Relaxed structures from a DFT study of interstitial H in amorphous InGaZnO4 of low density (5.24 g/cm³)

They can include metastable forms and reference structures, such as a clean host or a free molecule. Learned potentials proposed many of the starting structures, and made any amorphous part.

A periodic cell (Ga24HIn24O96Zn24, charge -1), relaxed in r2SCAN:
169
Lattice="13.4297 0 0 0 13.4297 0 0 0 13.4297" pbc="T T T"
In 11.481 0.258 0.016
O 4.181 1.987 0.077
In 7.791 5.202 0.064
Zn 4.267 5.908 0.097
O 5.35 10.049 0.242
O 8.851 9.739 0.278
O 6.998 1.757 0.405
O 12.494 2.413 0.689
O 11.393 8.049 0.665
O 9.939 1.546 0.937
Ga 9.567 11.25 1.155
O 1.957 0.05 1.307
O 1.857 2.984 1.348
O 8.555 6.488 1.468
O 3.513 5.311 1.722
In 13.219 8.114 1.678
In 9.618 8.202 1.653
Ga 4.774 10.892 1.695
O 5.053 12.793 1.698
O 12.472 13.173 1.744
O 7.973 3.876 1.811
In 0.505 1.339 2.005
Ga 6.719 2.6 2.071
Ga 3.483 3.498 2.128
In 11.115 2.855 2.246
O 3.103 10.699 2.293
O 8.561 12.27 2.281
O 10.683 10.459 2.386
Zn 9.272 0.572 2.494
O 1.649 7.724 2.506
Zn 2.879 12.608 2.676
O 5.093 2.914 2.834
O 6.221 10.661 2.842
Zn 12.375 11.551 2.806
O 10.765 4.727 2.939
Zn 8.834 5.178 2.932
O 0.008 9.868 3.013
O 7.499 1.256 3.098
In 6.628 12.75 3.086
O 12.002 7.332 3.333
Zn 2.035 9.472 3.263
In 2.366 6.003 3.367
O 8.795 8.508 3.542
O 12.75 2.33 3.589
O 0.41 5.006 3.725
O 1.71 1.523 3.867
O 10.192 1.56 3.872
O 2.89 3.933 3.921
Ga 12.051 5.578 3.947
Zn 9.615 10.291 3.976
Ga 1.089 3.274 4.228
Ga 6.637 9.738 4.328
O 12.181 12.695 4.492
O 6.313 7.986 4.648
O 3.008 12.549 4.561
Ga 11.813 1.065 4.677
O 8.088 5.549 4.673
In 12.613 8.731 4.738
Ga 8.073 7.363 4.841
Zn 4.634 3.255 4.851
Zn 8.127 1.327 4.964
O 3.472 6.582 5.027
O 2.89 9.317 5.117
O 8.068 10.672 5.129
O 6.584 13.143 5.138
Ga 2.589 0.737 5.281
O 10.996 9.929 5.339
Zn 4.546 8.197 5.452
O 6.676 2.566 5.617
O 4.146 1.578 5.734
O 5.413 10.413 5.653
Zn 3.526 11.107 5.659
O 11.786 5.556 5.779
O 0.566 7.45 5.791
O 1.002 3.577 6.036
O 0.252 10.072 6.046
In 12.196 11.555 6.212
In 7.571 4.304 6.296
Ga 6.739 11.603 6.282
Ga 5.736 0.979 6.449
O 8.809 7.894 6.428
Ga 1.611 8.863 6.378
O 11.899 1.495 6.483
In 0.331 5.499 6.54
O 8.736 0.59 6.593
O 4.815 4.408 6.603
Ga 3.656 5.835 6.677
O 1.537 0.832 6.795
O 9.44 3.622 6.856
In 9.54 9.819 6.933
H 1.1 13.426 7.105
Zn 10.056 1.872 7.16
Zn 10.929 4.655 7.338
O 4.66 7.376 7.372
O 5.629 12.679 7.376
In 0.183 2.402 7.484
O 10.556 11.599 7.539
O 2.834 11.37 7.554
O 2.126 5.742 7.683
O 13.356 12.395 7.717
O 7.389 5.696 7.819
O 7.842 10.953 7.759
O 12.738 4.343 8.125
O 5.768 1.716 8.214
Zn 4.967 3.437 8.244
O 2.059 8.809 8.169
In 8.944 12.769 8.213
Ga 6.177 6.932 8.338
In 9.206 7.007 8.321
Ga 4.435 11.674 8.335
Zn 12.099 0.137 8.475
O 10.444 8.696 8.471
O 5.249 10.068 8.806
In 1.015 10.949 8.77
O 10.352 0.774 8.89
Zn 1.345 7.054 8.906
O 7.527 8.074 9.097
O 13.287 1.481 9.248
O 10.209 5.464 9.218
In 3.851 8.593 9.321
In 12.259 9.069 9.422
O 13.003 7.051 9.5
In 7.183 10.112 9.637
Ga 5.841 0.595 9.673
O 7.447 13.063 9.714
O 4.471 12.706 9.862
O 4.601 4.001 9.962
O 5.271 6.967 9.986
In 12.393 5.118 10.096
O 2.587 7.171 10.388
O 1.56 12.25 10.419
Zn 3.783 5.636 10.483
Zn 10.603 1.632 10.565
Zn 0.629 0.606 10.76
O 11 3.509 10.822
O 8.774 11.004 10.775
Zn 6.996 7.293 10.99
O 3.513 10.037 11.07
Ga 3.247 11.925 11.072
Ga 9.767 4.994 11.161
O 5.815 1.437 11.294
O 11.447 9.049 11.384
Ga 8.268 12.732 11.378
O 6.417 9.128 11.495
O 0.18 4.204 11.584
O 8.346 6.178 11.615
O 12.18 0.924 11.652
O 9.173 0.868 11.754
O 11.284 5.99 11.77
In 4.967 3.264 11.918
Zn 10.132 10.249 11.979
O 1.671 1.563 12.091
Zn 12.315 2.919 12.22
O 3.27 4.708 12.203
Zn 1.97 7.519 12.203
Ga 4.641 9.155 12.268
Ga 11.934 7.573 12.385
O 8.922 3.764 12.456
O 3.747 12.732 12.619
O 7.078 12.267 12.683
In 1.676 3.572 12.779
O 3.79 7.663 12.855
O 5.838 4.874 12.974
O 0.301 7.644 13.01
Zn 7.149 10.323 12.982
Ga 8.65 2.072 13.073
O 10.363 11.938 13.085
In 5.622 0.281 13.155
Ga 2.785 0.755 13.284

A periodic cell (Ga24HIn24O96Zn24, charge -1), relaxed in HSE06:
169
Lattice="13.4297 0 0 0 13.4297 0 0 0 13.4297" pbc="T T T"
In 11.502 0.261 0.03
O 4.202 1.97 0.042
In 7.772 5.177 0.05
Zn 4.264 5.902 0.112
O 8.855 9.759 0.286
O 5.374 10.03 0.252
O 7.015 1.732 0.421
O 12.515 2.43 0.709
O 11.374 8.039 0.685
O 9.964 1.564 0.924
Ga 9.573 11.266 1.163
O 1.977 0.074 1.309
O 1.884 2.987 1.327
O 8.532 6.472 1.437
In 9.567 8.185 1.603
O 3.519 5.326 1.75
In 13.205 8.118 1.69
Ga 4.795 10.89 1.691
O 5.074 12.784 1.691
O 12.513 13.186 1.733
O 7.932 3.884 1.806
In 0.528 1.356 2.004
Ga 6.702 2.595 2.071
Ga 3.474 3.52 2.152
O 8.532 12.317 2.214
In 11.148 2.85 2.26
O 3.124 10.688 2.28
O 10.68 10.517 2.411
Zn 9.254 0.611 2.477
O 1.635 7.716 2.504
Zn 2.884 12.589 2.663
O 5.079 2.915 2.831
Zn 12.379 11.567 2.81
O 10.773 4.715 2.942
Zn 8.833 5.17 2.914
O 6.221 10.669 2.859
O 0.007 9.86 3.009
O 7.486 1.267 3.116
In 6.637 12.753 3.078
Zn 2.042 9.465 3.247
In 2.35 6.007 3.368
O 12.041 7.322 3.35
O 8.838 8.463 3.522
O 12.771 2.324 3.596
O 0.411 4.998 3.715
O 10.229 1.555 3.843
O 1.719 1.54 3.864
O 2.879 3.943 3.931
Ga 12.057 5.572 3.951
Zn 9.635 10.23 3.991
Ga 1.085 3.279 4.243
Ga 6.619 9.75 4.346
O 12.197 12.692 4.51
O 6.325 7.994 4.64
O 2.98 12.537 4.555
Ga 11.828 1.058 4.674
O 8.097 5.551 4.669
In 12.632 8.727 4.741
Ga 8.083 7.364 4.837
Zn 4.613 3.255 4.868
Zn 8.079 1.311 4.985
O 3.45 6.572 5.027
O 2.889 9.306 5.12
O 8.07 10.655 5.127
O 6.583 13.137 5.136
Ga 2.577 0.726 5.267
Zn 4.543 8.168 5.439
O 11.013 9.903 5.359
O 4.14 1.555 5.715
O 6.669 2.576 5.657
O 5.413 10.422 5.663
Zn 3.512 11.101 5.663
O 11.795 5.543 5.781
O 0.551 7.453 5.826
O 0.984 3.589 6.046
O 0.262 10.07 6.033
In 12.206 11.54 6.211
In 7.611 4.301 6.286
Ga 6.748 11.6 6.282
O 8.819 7.899 6.425
Ga 1.612 8.861 6.386
Ga 5.711 0.97 6.458
O 11.909 1.502 6.477
O 8.759 0.574 6.581
O 4.752 4.392 6.618
In 0.317 5.501 6.564
Ga 3.628 5.833 6.679
O 1.521 0.832 6.777
O 9.452 3.615 6.871
In 9.553 9.815 6.941
H 1.09 0.002 7.093
Zn 10.067 1.86 7.154
Zn 10.933 4.662 7.354
O 4.658 7.36 7.359
O 5.628 12.668 7.368
In 0.181 2.406 7.484
O 10.556 11.596 7.522
O 2.841 11.362 7.571
O 2.106 5.752 7.689
O 13.356 12.382 7.711
O 7.384 5.7 7.788
O 7.853 10.952 7.761
O 12.739 4.341 8.147
O 5.722 1.701 8.216
O 2.078 8.808 8.17
In 8.957 12.769 8.199
Zn 4.92 3.42 8.251
Ga 6.168 6.919 8.322
In 9.199 7.018 8.317
Ga 4.445 11.666 8.338
Zn 12.11 0.138 8.469
O 10.438 8.698 8.482
O 5.253 10.063 8.821
In 1.01 10.956 8.777
O 10.359 0.763 8.893
Zn 1.351 7.073 8.922
O 7.518 8.062 9.086
O 13.309 1.469 9.234
O 10.197 5.484 9.211
In 3.854 8.594 9.329
In 12.258 9.055 9.427
O 13 7.047 9.498
In 7.19 10.091 9.627
Ga 5.837 0.595 9.675
O 7.459 13.093 9.683
O 4.478 12.696 9.863
O 4.569 3.995 9.97
O 5.264 6.963 9.965
In 12.391 5.126 10.11
O 2.589 7.191 10.404
O 1.565 12.236 10.425
Zn 3.774 5.642 10.503
Zn 10.597 1.633 10.571
Zn 0.638 0.614 10.764
O 10.992 3.524 10.825
O 8.752 11.01 10.775
Zn 6.987 7.283 10.978
O 3.53 10.033 11.081
Ga 3.253 11.917 11.073
Ga 9.764 5.004 11.163
O 5.826 1.445 11.286
Ga 8.242 12.748 11.349
O 11.453 9.063 11.389
O 6.42 9.12 11.488
O 0.17 4.217 11.604
O 8.331 6.16 11.611
O 12.175 0.943 11.671
O 9.162 0.863 11.752
O 11.278 6.014 11.761
In 4.958 3.262 11.907
Zn 10.151 10.292 11.97
O 1.682 1.571 12.09
Zn 12.301 2.936 12.236
O 3.261 4.705 12.217
Zn 1.969 7.556 12.223
Ga 4.654 9.152 12.279
Ga 11.926 7.59 12.4
O 8.915 3.759 12.456
O 7.052 12.272 12.639
O 3.75 12.736 12.61
In 1.674 3.569 12.769
O 3.796 7.667 12.864
O 5.829 4.869 12.951
O 0.288 7.677 13.027
Zn 7.157 10.335 12.958
In 5.625 0.287 13.145
Ga 8.655 2.066 13.074
O 10.402 11.939 13.105
Ga 2.796 0.759 13.278
